Relaxed structures from a DFT study of Zn on Si's site next to a vacancy of Si in Si (Fd-3m)

They can include metastable forms and reference structures, such as a clean host or a free molecule. Learned potentials proposed many of the starting structures, and made any amorphous part.

A periodic cell (Si214Zn), relaxed in HSE06:
215
Lattice="16.3327 0 0 0 0 16.3327 0 -16.3327 0" pbc="T T T"
Si 0.68 -15.652 0.683
Si 6.122 -15.653 0.682
Si 11.573 -15.653 0.675
Si 3.401 -12.932 0.685
Si 8.848 -12.928 0.679
Si 14.294 -12.934 0.678
Si 0.68 -10.211 0.682
Si 6.127 -10.206 0.679
Si 11.575 -10.199 0.674
Si 3.405 -7.484 0.679
Si 8.853 -7.48 0.674
Si 14.299 -7.457 0.652
Si 0.68 -4.76 0.675
Si 6.134 -4.758 0.674
Si 11.585 -4.748 0.655
Si 3.399 -2.039 0.678
Si 8.876 -2.034 0.652
Si 14.296 -2.037 0.671
Si 10.208 -14.293 2.041
Si 15.651 -14.293 2.045
Si 7.485 -11.57 2.043
Si 12.931 -11.567 2.038
Si 4.763 -8.848 2.043
Si 10.21 -8.844 2.038
Si 15.649 -8.839 2.033
Si 2.04 -6.125 2.041
Si 7.489 -6.123 2.038
Si 12.935 -6.114 2.027
Si 4.766 -3.402 2.038
Si 10.219 -3.398 2.027
Si 15.653 -3.399 2.038
Si 2.04 -0.681 2.045
Si 7.494 -0.684 2.033
Si 12.934 -0.68 2.038
Si 4.758 -14.297 2.05
Si 2.036 -11.575 2.05
Si 3.393 -15.656 3.417
Si 8.845 -15.653 3.406
Si 14.292 -15.656 3.406
Si 0.677 -12.94 3.417
Si 6.122 -12.932 3.405
Si 11.572 -12.93 3.403
Si 3.401 -10.211 3.405
Si 8.848 -10.206 3.401
Si 14.295 -10.216 3.41
Si 0.68 -7.487 3.406
Si 6.127 -7.485 3.401
Si 11.575 -7.48 3.393
Si 3.403 -4.761 3.403
Si 8.853 -4.758 3.393
Si 14.293 -4.761 3.399
Si 0.677 -2.041 3.406
Si 6.117 -2.038 3.41
Si 11.572 -2.04 3.399
Si 2.027 -14.306 4.788
Si 7.477 -14.297 4.77
Si 12.931 -14.295 4.769
Si 4.758 -11.575 4.77
Si 10.206 -11.57 4.765
Si 15.645 -11.597 4.792
Si 2.036 -8.856 4.77
Si 7.485 -8.848 4.764
Si 12.931 -8.843 4.762
Si 4.763 -6.127 4.765
Si 10.21 -6.123 4.758
Si 15.65 -6.121 4.766
Si 2.038 -3.402 4.769
Si 7.49 -3.402 4.762
Si 12.931 -3.402 4.761
Si 4.736 -0.688 4.792
Si 10.212 -0.683 4.766
Si 15.648 -0.685 4.773
Si 6.11 -15.656 6.135
Si 11.573 -15.649 6.13
Si 3.395 -12.938 6.133
Si 8.842 -12.932 6.127
Si 0.677 -10.222 6.135
Si 6.122 -10.211 6.126
Si 11.572 -10.208 6.124
Si 3.401 -7.491 6.127
Si 8.848 -7.484 6.123
Si 14.294 -7.483 6.128
Si 0.684 -4.76 6.13
Si 6.125 -4.761 6.124
Si 11.571 -4.762 6.123
Si 8.85 -2.039 6.128
Si 14.286 -2.047 6.132
Si 0.663 -15.67 6.16
Si 14.289 -12.98 6.174
Si 3.353 -2.044 6.174
Si 4.739 -14.306 7.501
Si 10.207 -14.293 7.488
Si 2.027 -11.594 7.501
Si 7.477 -11.575 7.491
Si 12.931 -11.574 7.489
Si 4.758 -8.856 7.491
Si 15.651 -8.851 7.488
Si 10.208 -8.847 7.488
Si 2.04 -6.126 7.488
Si 7.486 -6.125 7.488
Si 12.928 -6.12 7.489
Si 4.759 -3.402 7.489
Si 10.213 -3.405 7.489
Si 15.648 -3.4 7.5
Si 7.482 -0.681 7.488
Si 12.933 -0.685 7.5
Si 15.622 -14.386 7.58
Si 1.947 -0.711 7.58
Si 8.845 -15.652 8.847
Si 11.572 -12.935 8.844
Si 8.845 -10.211 8.847
Si 0.68 -7.488 8.847
Si 6.122 -7.487 8.847
Si 11.573 -7.48 8.847
Si 3.398 -4.76 8.844
Si 8.852 -4.76 8.847
Si 14.296 -4.749 8.849
Si 11.584 -2.037 8.849
Si 3.367 -15.67 8.865
Si 0.663 -12.966 8.865
Si 6.11 -12.94 8.851
Si 3.393 -10.222 8.851
Si 14.292 -10.212 8.851
Si 6.121 -2.041 8.85
Si 14.294 -15.8 8.995
Si 0.533 -2.039 8.995
Si 1.947 -14.386 10.238
Si 7.482 -14.293 10.209
Si 12.933 -14.305 10.212
Si 4.736 -11.597 10.215
Si 10.212 -11.572 10.21
Si 15.648 -11.578 10.213
Si 2.039 -8.851 10.209
Si 7.494 -8.839 10.211
Si 12.934 -8.843 10.208
Si 4.761 -6.121 10.21
Si 10.258 -6.075 10.206
Si 15.658 -6.117 10.202
Si 2.028 -3.4 10.212
Si 7.49 -3.399 10.208
Si 13.079 -3.254 10.21
Si 4.755 -0.685 10.212
Si 10.216 -0.675 10.202
Zn 14.972 -1.361 10.888
Si 11.664 -4.669 11.538
Si 0.533 -15.8 11.566
Si 6.121 -15.656 11.569
Si 11.584 -15.654 11.564
Si 3.353 -12.98 11.571
Si 8.85 -12.934 11.566
Si 14.286 -12.937 11.574
Si 0.677 -10.212 11.569
Si 6.117 -10.216 11.566
Si 11.572 -10.204 11.568
Si 3.399 -7.483 11.566
Si 8.876 -7.457 11.561
Si 14.296 -7.476 11.564
Si 6.129 -4.761 11.568
Si 0.679 -4.749 11.564
Si 3.396 -2.047 11.574
Si 8.857 -2.037 11.564
Si 15.65 -3.254 12.781
Si 13.079 -0.683 12.781
Si 4.759 -14.295 12.929
Si 10.213 -14.294 12.933
Si 15.648 -14.305 12.928
Si 2.038 -11.574 12.929
Si 7.49 -11.567 12.929
Si 12.931 -11.566 12.929
Si 4.766 -8.843 12.929
Si 10.219 -8.832 12.926
Si 15.652 -8.843 12.926
Si 2.039 -6.12 12.933
Si 7.501 -6.114 12.926
Si 12.949 -6.089 12.912
Si 4.767 -3.402 12.929
Si 10.244 -3.384 12.912
Si 2.028 -0.685 12.928
Si 7.49 -0.68 12.926
Si 14.322 -4.669 14.196
Si 11.664 -2.011 14.196
Si 8.853 -15.653 14.287
Si 14.296 -15.654 14.276
Si 3.398 -15.649 14.288
Si 0.684 -12.935 14.288
Si 6.125 -12.93 14.289
Si 11.571 -12.929 14.289
Si 3.403 -10.208 14.289
Si 8.853 -10.199 14.285
Si 14.293 -10.204 14.288
Si 0.68 -7.48 14.287
Si 6.134 -7.48 14.285
Si 11.585 -7.461 14.275
Si 3.404 -4.762 14.289
Si 8.872 -4.748 14.275
Si 0.679 -2.037 14.277
Si 6.129 -2.04 14.288
Si 12.928 -14.294 15.647
Si 10.21 -11.564 15.65
Si 15.65 -11.572 15.648
Si 12.935 -8.832 15.641
Si 4.769 -6.123 15.65
Si 10.217 -6.116 15.644
Si 15.655 -6.075 15.602
Si 2.039 -3.405 15.647
Si 7.501 -3.398 15.641
Si 12.949 -3.384 15.616
Si 4.761 -0.683 15.648
Si 10.258 -0.678 15.602
Si 15.658 -0.675 15.645
Si 2.04 -14.293 15.653
Si 7.486 -14.293 15.652
Si 4.763 -11.57 15.654
Si 2.04 -8.846 15.652
Si 7.489 -8.844 15.65

A periodic cell (Si214Zn, charge -2, net moment 2 μB), relaxed in HSE06:
215
Lattice="16.3327 0 0 0 0 16.3327 0 -16.3327 0" pbc="T T T"
Si 0.681 -15.655 0.677
Si 6.132 -15.652 0.687
Si 11.576 -15.656 0.672
Si 3.401 -12.93 0.682
Si 8.85 -12.931 0.678
Si 14.295 -12.937 0.672
Si 0.68 -10.205 0.683
Si 6.123 -10.207 0.682
Si 11.57 -10.211 0.678
Si 3.398 -7.479 0.685
Si 8.846 -7.484 0.682
Si 14.291 -7.493 0.687
Si 0.68 -4.76 0.682
Si 6.118 -4.759 0.685
Si 11.569 -4.762 0.682
Si 3.399 -2.041 0.682
Si 8.844 -2.041 0.683
Si 14.294 -2.042 0.677
Si 4.761 -14.294 2.046
Si 10.211 -14.295 2.036
Si 15.653 -14.294 2.042
Si 2.041 -11.57 2.047
Si 7.486 -11.57 2.042
Si 12.933 -11.572 2.036
Si 4.761 -8.844 2.044
Si 10.209 -8.847 2.042
Si 15.655 -8.839 2.05
Si 7.483 -6.122 2.044
Si 12.932 -6.123 2.046
Si 10.208 -3.402 2.046
Si 15.653 -3.399 2.047
Si 2.037 -0.682 2.047
Si 7.478 -0.684 2.05
Si 12.933 -0.682 2.042
Si 2.039 -6.116 2.052
Si 4.755 -3.4 2.052
Si 3.398 -15.653 3.412
Si 8.84 -15.652 3.396
Si 14.295 -15.656 3.409
Si 0.682 -12.936 3.41
Si 6.121 -12.928 3.406
Si 11.571 -12.932 3.399
Si 3.398 -10.203 3.409
Si 8.846 -10.207 3.404
Si 14.291 -10.201 3.396
Si 0.674 -7.468 3.42
Si 6.12 -7.481 3.408
Si 11.567 -7.482 3.406
Si 3.39 -4.751 3.421
Si 8.842 -4.759 3.409
Si 14.292 -4.759 3.412
Si 0.677 -2.038 3.417
Si 6.107 -2.036 3.421
Si 11.575 -2.043 3.409
Si 2.03 -14.309 4.783
Si 7.481 -14.294 4.766
Si 12.929 -14.291 4.763
Si 4.757 -11.57 4.77
Si 10.209 -11.57 4.763
Si 15.652 -11.556 4.751
Si 2.039 -8.837 4.772
Si 7.483 -8.844 4.767
Si 12.932 -8.842 4.766
Si 4.757 -6.118 4.77
Si 10.208 -6.118 4.77
Si 15.658 -6.094 4.794
Si 2.032 -3.393 4.794
Si 7.476 -3.4 4.772
Si 12.948 -3.391 4.783
Si 4.732 -0.687 4.795
Si 10.195 -0.68 4.752
Si 15.65 -0.678 4.785
Si 6.115 -15.653 6.13
Si 11.553 -15.66 6.106
Si 3.397 -12.938 6.13
Si 8.845 -12.93 6.126
Si 14.299 -12.915 6.106
Si 0.68 -10.206 6.128
Si 6.118 -10.203 6.129
Si 11.569 -10.206 6.127
Si 3.39 -7.467 6.137
Si 8.842 -7.479 6.13
Si 14.292 -7.476 6.13
Si 6.106 -4.751 6.137
Si 11.577 -4.758 6.13
Si 8.845 -2.041 6.128
Si 0.69 -15.681 6.168
Si 0.649 -4.702 6.186
Si 14.319 -2.05 6.167
Si 3.34 -2.009 6.187
Si 4.744 -14.309 7.497
Si 10.211 -14.293 7.483
Si 15.636 -14.283 7.459
Si 2.035 -11.576 7.493
Si 7.481 -11.57 7.487
Si 12.932 -11.572 7.483
Si 4.755 -8.837 7.489
Si 10.208 -8.842 7.487
Si 15.653 -8.841 7.49
Si 2.032 -6.094 7.496
Si 7.476 -6.116 7.489
Si 12.948 -6.106 7.497
Si 4.733 -3.393 7.495
Si 10.214 -3.396 7.493
Si 7.48 -0.682 7.49
Si 12.922 -0.664 7.459
Si 15.743 -3.272 7.615
Si 1.909 -0.774 7.619
Si 3.359 -15.681 8.837
Si 8.85 -15.655 8.847
Si 14.33 -15.691 8.783
Si 0.68 -12.951 8.847
Si 6.118 -12.936 8.846
Si 3.399 -10.206 8.847
Si 8.844 -10.205 8.847
Si 14.294 -10.211 8.847
Si 11.575 -7.479 8.846
Si 8.845 -4.76 8.848
Si 14.319 -4.721 8.838
Si 11.59 -2.041 8.847
Si 11.583 -12.944 8.85
Si 0.677 -7.471 8.851
Si 6.107 -7.468 8.853
Si 3.341 -4.702 8.879
Si 6.11 -2.038 8.851
Si 1.912 -3.272 10.117
Si 2.068 -14.283 10.224
Si 7.485 -14.294 10.207
Si 12.971 -14.333 10.162
Si 4.776 -11.556 10.208
Si 10.213 -11.574 10.2
Si 15.656 -11.58 10.204
Si 2.038 -8.841 10.207
Si 7.478 -8.839 10.205
Si 12.933 -8.846 10.207
Si 4.733 -6.094 10.202
Si 10.195 -6.137 10.208
Si 15.65 -6.103 10.21
Si 7.48 -3.399 10.207
Si 12.922 -3.429 10.224
Si 4.742 -0.678 10.21
Si 10.219 -0.685 10.204
Zn 15.706 -0.734 10.154
Si 0.744 -15.691 11.53
Si 0.69 -4.721 11.541
Si 3.361 -2.05 11.541
Si 14.33 -2.105 11.53
Si 6.119 -15.656 11.565
Si 11.604 -15.668 11.554
Si 14.306 -12.966 11.553
Si 3.421 -12.915 11.561
Si 8.856 -12.937 11.566
Si 0.681 -10.211 11.566
Si 6.132 -10.201 11.569
Si 11.576 -10.217 11.566
Si 3.398 -7.476 11.569
Si 8.84 -7.493 11.569
Si 14.295 -7.479 11.565
Si 6.115 -4.759 11.568
Si 11.554 -4.782 11.561
Si 8.85 -2.042 11.566
Si 4.765 -14.291 12.931
Si 10.229 -14.307 12.914
Si 15.698 -14.333 12.889
Si 2.045 -11.572 12.928
Si 7.492 -11.572 12.927
Si 12.946 -11.59 12.914
Si 10.211 -8.853 12.927
Si 4.761 -8.842 12.928
Si 15.653 -8.846 12.927
Si 2.03 -6.106 12.912
Si 7.481 -6.123 12.928
Si 12.929 -6.126 12.931
Si 4.745 -3.391 12.912
Si 10.211 -3.406 12.928
Si 15.636 -3.429 12.938
Si 2.068 -0.664 12.938
Si 7.485 -0.682 12.927
Si 12.972 -0.726 12.888
Si 3.421 -15.66 14.307
Si 8.856 -15.656 14.284
Si 14.306 -15.668 14.256
Si 0.677 -12.944 14.277
Si 6.128 -12.932 14.289
Si 11.577 -12.938 14.283
Si 3.401 -10.206 14.291
Si 8.849 -10.211 14.29
Si 14.295 -10.217 14.284
Si 0.682 -7.479 14.285
Si 6.121 -7.482 14.293
Si 11.571 -7.489 14.289
Si 3.397 -4.758 14.283
Si 8.845 -4.762 14.291
Si 14.299 -4.782 14.306
Si 0.68 -2.041 14.27
Si 6.118 -2.043 14.285
Si 11.583 -2.038 14.277
Si 2.045 -14.293 15.649
Si 7.492 -14.295 15.649
Si 12.946 -14.307 15.631
Si 10.214 -11.575 15.646
Si 15.66 -11.574 15.647
Si 12.933 -8.853 15.649
Si 2.035 -3.396 15.646
Si 12.932 -3.406 15.649
Si 10.213 -0.689 15.647
Si 15.656 -0.685 15.641
Si 4.764 -11.57 15.651
Si 2.041 -8.842 15.652
Si 7.486 -8.847 15.651
Si 4.757 -6.118 15.652
Si 10.209 -6.125 15.651
Si 15.652 -6.137 15.665
Si 7.481 -3.402 15.652
Si 4.776 -0.68 15.665

A periodic cell (Si214Zn, charge -1, net moment 1 μB), relaxed in HSE06:
215
Lattice="16.3327 0 0 0 0 16.3327 0 -16.3327 0" pbc="T T T"
Si 0.674 -15.653 0.674
Si 6.118 -15.656 0.67
Si 11.573 -15.655 0.683
Si 3.402 -12.932 0.675
Si 8.856 -12.938 0.689
Si 14.292 -12.936 0.682
Si 0.679 -10.205 0.673
Si 6.126 -10.21 0.681
Si 11.576 -10.218 0.691
Si 3.398 -7.482 0.676
Si 8.847 -7.489 0.683
Si 14.293 -7.48 0.675
Si 0.673 -4.751 0.664
Si 6.118 -4.762 0.679
Si 11.57 -4.767 0.685
Si 3.387 -2.036 0.664
Si 8.841 -2.042 0.685
Si 14.29 -2.038 0.676
Si 4.769 -14.29 2.037
Si 15.653 -14.295 2.046
Si 2.04 -11.566 2.037
Si 7.492 -11.571 2.043
Si 10.212 -8.851 2.046
Si 15.649 -8.853 2.047
Si 4.763 -8.844 2.039
Si 2.034 -6.115 2.031
Si 7.484 -6.123 2.041
Si 12.931 -6.128 2.05
Si 4.754 -3.395 2.033
Si 10.208 -3.401 2.047
Si 15.651 -3.397 2.04
Si 2.037 -0.678 2.039
Si 12.936 -0.68 2.048
Si 10.223 -14.296 2.058
Si 12.937 -11.582 2.058
Si 7.492 -0.677 2.052
Si 3.406 -15.65 3.396
Si 8.878 -15.661 3.432
Si 14.298 -15.657 3.417
Si 11.59 -12.95 3.433
Si 0.684 -12.929 3.404
Si 6.136 -12.935 3.405
Si 3.405 -10.207 3.401
Si 8.856 -10.215 3.41
Si 14.303 -10.233 3.427
Si 0.679 -7.478 3.4
Si 6.126 -7.486 3.404
Si 11.576 -7.496 3.413
Si 3.397 -4.758 3.399
Si 8.848 -4.766 3.407
Si 14.292 -4.757 3.41
Si 0.675 -2.035 3.407
Si 6.121 -2.04 3.401
Si 11.575 -2.04 3.413
Si 2.049 -14.287 4.757
Si 7.502 -14.295 4.772
Si 12.957 -14.308 4.812
Si 4.773 -11.568 4.763
Si 10.22 -11.579 4.773
Si 15.654 -11.613 4.808
Si 12.937 -8.863 4.777
Si 2.04 -8.842 4.761
Si 7.492 -8.848 4.765
Si 4.762 -6.12 4.761
Si 10.213 -6.128 4.769
Si 15.65 -6.118 4.771
Si 2.037 -3.397 4.766
Si 7.486 -3.399 4.765
Si 12.935 -3.391 4.78
Si 4.762 -0.676 4.764
Si 10.262 -0.679 4.819
Si 15.662 -0.675 4.785
Si 6.13 -15.652 6.125
Si 0.689 -15.627 6.133
Si 3.408 -12.926 6.121
Si 8.873 -12.946 6.141
Si 0.684 -10.209 6.124
Si 6.136 -10.211 6.13
Si 11.59 -10.239 6.145
Si 3.402 -7.48 6.127
Si 8.856 -7.495 6.133
Si 14.292 -7.487 6.13
Si 6.124 -4.762 6.128
Si 11.573 -4.761 6.13
Si 0.675 -4.748 6.137
Si 3.399 -2.037 6.126
Si 8.854 -2.042 6.131
Si 11.67 -15.688 6.23
Si 14.349 -13.024 6.218
Si 14.291 -2.023 6.158
Si 4.768 -14.288 7.483
Si 10.245 -14.311 7.505
Si 2.049 -11.562 7.481
Si 7.502 -11.578 7.489
Si 12.957 -11.617 7.503
Si 10.223 -8.863 7.491
Si 15.653 -8.852 7.489
Si 4.769 -8.842 7.485
Si 2.035 -6.114 7.487
Si 7.489 -6.126 7.487
Si 12.935 -6.121 7.492
Si 4.756 -3.397 7.486
Si 10.211 -3.401 7.49
Si 15.651 -3.369 7.504
Si 2.03 -0.669 7.477
Si 7.49 -0.68 7.49
Si 15.652 -14.446 7.641
Si 13.075 -0.669 7.672
Si 3.396 -15.642 8.837
Si 0.69 -12.938 8.821
Si 6.13 -12.931 8.847
Si 3.406 -10.202 8.845
Si 0.674 -7.479 8.848
Si 11.573 -7.489 8.85
Si 3.348 -4.708 8.848
Si 6.12 -2.038 8.847
Si 8.858 -15.66 8.854
Si 11.67 -13.036 8.882
Si 8.878 -10.237 8.856
Si 14.298 -10.223 8.851
Si 6.118 -7.475 8.851
Si 8.847 -4.764 8.851
Si 14.281 -4.742 8.853
Si 11.58 -2.05 8.858
Si 0.535 -1.856 8.858
Zn 14.972 -0.002 9.529
Si 13.076 -14.477 10.196
Si 2.03 -14.282 10.197
Si 7.49 -14.295 10.207
Si 4.762 -11.569 10.204
Si 10.262 -11.625 10.206
Si 15.662 -11.591 10.202
Si 7.492 -8.858 10.204
Si 12.936 -8.853 10.207
Si 2.037 -8.844 10.205
Si 4.732 -6.096 10.199
Si 10.204 -6.131 10.21
Si 15.645 -6.11 10.203
Si 7.48 -3.402 10.208
Si 12.92 -3.395 10.234
Si 1.94 -3.297 10.172
Si 4.752 -0.673 10.201
Si 10.214 -0.691 10.218
Si 0.535 -15.664 11.383
Si 14.29 -1.886 11.414
Si 3.365 -2.022 11.55
Si 6.12 -15.653 11.565
Si 11.58 -15.664 11.578
Si 14.292 -12.964 11.551
Si 3.399 -12.931 11.564
Si 8.854 -12.936 11.569
Si 0.675 -10.212 11.563
Si 6.121 -10.207 11.568
Si 11.575 -10.218 11.568
Si 3.387 -7.47 11.564
Si 8.841 -7.49 11.57
Si 14.29 -7.481 11.566
Si 6.107 -4.755 11.565
Si 11.561 -4.771 11.573
Si 0.653 -4.715 11.552
Si 8.842 -2.045 11.572
Si 15.593 -3.309 12.836
Si 1.94 -0.645 12.825
Si 4.756 -14.291 12.924
Si 10.211 -14.296 12.929
Si 15.651 -14.31 12.896
Si 2.037 -11.571 12.925
Si 7.486 -11.57 12.926
Si 12.935 -11.585 12.918
Si 10.208 -8.853 12.928
Si 4.754 -8.838 12.922
Si 15.651 -8.846 12.924
Si 2.02 -6.094 12.91
Si 7.474 -6.122 12.925
Si 12.926 -6.124 12.931
Si 4.737 -3.387 12.914
Si 10.202 -3.407 12.934
Si 7.48 -0.681 12.929
Si 12.92 -0.706 12.922
Si 3.348 -15.654 14.236
Si 14.289 -4.719 14.247
Si 0.653 -2.025 14.243
Si 8.847 -15.656 14.291
Si 14.281 -15.658 14.269
Si 0.675 -12.942 14.275
Si 6.124 -12.934 14.29
Si 11.573 -12.936 14.289
Si 3.397 -10.204 14.285
Si 8.848 -10.213 14.294
Si 14.292 -10.215 14.284
Si 0.673 -7.469 14.278
Si 6.118 -7.484 14.289
Si 11.57 -7.491 14.294
Si 3.39 -4.754 14.281
Si 8.837 -4.765 14.292
Si 6.107 -2.038 14.282
Si 11.561 -2.046 14.298
Si 2.035 -14.293 15.642
Si 12.935 -14.298 15.648
Si 4.762 -11.567 15.647
Si 15.65 -11.576 15.645
Si 2.034 -8.836 15.642
Si 4.754 -6.118 15.645
Si 15.64 -6.1 15.627
Si 2.02 -3.383 15.621
Si 7.474 -3.398 15.649
Si 4.732 -0.671 15.623
Si 15.645 -0.676 15.637
Si 7.489 -14.292 15.653
Si 10.213 -11.575 15.656
Si 12.931 -8.855 15.655
Si 7.484 -8.847 15.65
Si 10.205 -6.126 15.653
Si 12.926 -3.404 15.651
Si 10.204 -0.683 15.659

A periodic cell (Si214Zn), relaxed in HSE06:
215
Lattice="16.3327 0 0 0 0 16.3327 0 -16.3327 0" pbc="T T T"
Si 0.677 -15.652 0.676
Si 6.117 -15.655 0.672
Si 11.572 -15.653 0.684
Si 3.403 -12.932 0.68
Si 8.853 -12.936 0.689
Si 14.292 -12.932 0.684
Si 0.68 -10.206 0.677
Si 6.126 -10.209 0.681
Si 11.575 -10.214 0.689
Si 3.401 -7.483 0.677
Si 8.848 -7.487 0.681
Si 14.295 -7.478 0.672
Si 0.677 -4.753 0.665
Si 6.122 -4.762 0.677
Si 11.571 -4.764 0.68
Si 3.392 -2.037 0.666
Si 8.845 -2.041 0.677
Si 14.291 -2.038 0.676
Si 4.766 -14.292 2.044
Si 15.652 -14.295 2.045
Si 2.04 -11.568 2.041
Si 7.489 -11.571 2.044
Si 15.649 -8.855 2.049
Si 4.763 -8.845 2.04
Si 10.21 -8.85 2.044
Si 2.036 -6.118 2.032
Si 7.485 -6.124 2.04
Si 12.931 -6.127 2.044
Si 4.758 -3.397 2.032
Si 10.208 -3.4 2.041
Si 15.651 -3.4 2.037
Si 2.039 -0.679 2.037
Si 7.494 -0.677 2.049
Si 12.934 -0.68 2.045
Si 10.219 -14.295 2.056
Si 12.935 -11.579 2.056
Si 3.399 -15.655 3.405
Si 8.876 -15.66 3.43
Si 14.296 -15.657 3.412
Si 0.68 -12.933 3.407
Si 6.134 -12.936 3.408
Si 11.585 -12.945 3.427
Si 3.405 -10.209 3.403
Si 8.853 -10.214 3.408
Si 14.299 -10.236 3.43
Si 0.68 -7.482 3.4
Si 6.126 -7.487 3.403
Si 11.575 -7.495 3.408
Si 3.401 -4.762 3.397
Si 8.848 -4.765 3.403
Si 14.294 -4.76 3.405
Si 0.68 -2.041 3.4
Si 6.122 -2.041 3.4
Si 11.573 -2.041 3.407
Si 2.039 -14.288 4.768
Si 7.501 -14.295 4.774
Si 12.949 -14.309 4.799
Si 4.769 -11.571 4.765
Si 10.216 -11.577 4.772
Si 15.655 -11.619 4.813
Si 12.935 -8.862 4.774
Si 2.04 -8.847 4.763
Si 7.489 -8.85 4.765
Si 4.763 -6.123 4.761
Si 10.21 -6.13 4.765
Si 15.65 -6.122 4.767
Si 2.04 -3.401 4.762
Si 7.486 -3.4 4.763
Si 12.928 -3.4 4.768
Si 4.761 -0.678 4.767
Si 10.258 -0.682 4.813
Si 15.658 -0.686 4.771
Si 0.678 -15.656 6.138
Si 6.129 -15.653 6.127
Si 3.404 -12.932 6.126
Si 8.872 -12.945 6.14
Si 0.68 -10.213 6.128
Si 6.134 -10.214 6.13
Si 11.585 -10.233 6.14
Si 3.403 -7.485 6.127
Si 8.853 -7.495 6.13
Si 14.292 -7.49 6.127
Si 0.683 -4.759 6.128
Si 6.125 -4.764 6.127
Si 11.571 -4.765 6.126
Si 3.398 -2.044 6.128
Si 8.852 -2.041 6.128
Si 14.295 -2.04 6.138
Si 11.664 -15.683 6.22
Si 14.322 -13.025 6.219
Si 4.767 -14.291 7.486
Si 10.244 -14.309 7.504
Si 2.039 -11.573 7.482
Si 7.501 -11.579 7.49
Si 12.949 -11.605 7.504
Si 4.766 -8.85 7.486
Si 10.219 -8.861 7.49
Si 15.652 -8.851 7.489
Si 2.038 -6.119 7.486
Si 7.489 -6.126 7.486
Si 12.931 -6.127 7.486
Si 4.759 -3.399 7.486
Si 10.213 -3.4 7.483
Si 15.648 -3.388 7.487
Si 2.027 -0.675 7.487
Si 7.49 -0.68 7.489
Si 15.65 -14.439 7.634
Si 13.079 -0.679 7.634
Si 3.396 -15.647 8.841
Si 6.129 -12.932 8.848
Si 3.399 -10.21 8.849
Si 0.677 -7.482 8.846
Si 6.117 -7.478 8.85
Si 11.572 -7.489 8.848
Si 8.85 -4.76 8.849
Si 14.286 -4.756 8.841
Si 3.353 -4.714 8.844
Si 6.121 -2.038 8.846
Si 0.533 -1.893 8.849
Si 8.857 -15.657 8.851
Si 11.664 -13.025 8.877
Si 0.679 -12.944 8.851
Si 8.876 -10.236 8.854
Si 14.296 -10.217 8.851
Si 11.583 -2.04 8.851
Zn 14.968 -16.33 9.523
Si 13.079 -14.439 10.206
Si 2.027 -14.293 10.202
Si 7.49 -14.295 10.207
Si 4.761 -11.573 10.205
Si 10.258 -11.619 10.21
Si 15.658 -11.576 10.213
Si 7.494 -8.855 10.204
Si 12.934 -8.85 10.207
Si 2.039 -8.843 10.206
Si 4.736 -6.097 10.2
Si 10.212 -6.122 10.205
Si 15.648 -6.115 10.203
Si 7.482 -3.4 10.206
Si 12.932 -3.388 10.203
Si 1.947 -3.308 10.177
Si 4.755 -0.676 10.203
Si 10.215 -0.686 10.213
Si 0.532 -15.655 11.42
Si 14.293 -1.893 11.421
Si 6.121 -15.652 11.565
Si 11.583 -15.656 11.566
Si 3.398 -12.933 11.571
Si 8.852 -12.933 11.568
Si 14.296 -12.944 11.566
Si 0.68 -10.205 11.568
Si 6.122 -10.206 11.568
Si 11.573 -10.213 11.568
Si 3.392 -7.471 11.564
Si 8.845 -7.482 11.568
Si 14.291 -7.482 11.565
Si 6.11 -4.753 11.564
Si 11.572 -4.759 11.571
Si 0.662 -4.728 11.55
Si 3.367 -2.023 11.55
Si 8.845 -2.041 11.568
Si 15.622 -3.308 12.835
Si 1.947 -0.65 12.835
Si 4.759 -14.292 12.926
Si 10.213 -14.288 12.927
Si 15.647 -14.293 12.915
Si 2.04 -11.568 12.928
Si 7.486 -11.569 12.927
Si 12.928 -11.574 12.927
Si 4.758 -8.838 12.924
Si 10.208 -8.847 12.927
Si 15.651 -8.843 12.927
Si 2.027 -6.1 12.914
Si 7.477 -6.119 12.924
Si 12.931 -6.12 12.926
Si 4.739 -3.387 12.914
Si 10.207 -3.4 12.928
Si 7.482 -0.679 12.927
Si 12.932 -0.675 12.915
Si 3.353 -15.65 14.241
Si 14.289 -4.714 14.241
Si 8.85 -15.655 14.287
Si 14.286 -15.647 14.284
Si 0.684 -12.933 14.286
Si 6.125 -12.932 14.291
Si 11.571 -12.932 14.292
Si 3.401 -10.203 14.289
Si 8.848 -10.209 14.293
Si 14.294 -10.21 14.287
Si 0.677 -7.471 14.28
Si 6.122 -7.483 14.289
Si 11.571 -7.486 14.291
Si 3.395 -4.755 14.282
Si 8.842 -4.761 14.289
Si 0.663 -2.023 14.255
Si 6.11 -2.037 14.28
Si 11.572 -2.044 14.286
Si 2.038 -14.292 15.647
Si 15.65 -11.573 15.649
Si 2.036 -8.838 15.646
Si 4.758 -6.119 15.646
Si 15.645 -6.096 15.624
Si 2.027 -3.387 15.627
Si 7.477 -3.397 15.646
Si 12.931 -3.399 15.647
Si 4.736 -0.673 15.624
Si 10.212 -0.678 15.649
Si 15.648 -0.676 15.642
Si 7.489 -14.292 15.654
Si 12.931 -14.291 15.654
Si 4.763 -11.567 15.651
Si 10.21 -11.571 15.657
Si 12.931 -8.85 15.654
Si 7.485 -8.845 15.651
Si 10.206 -6.123 15.65
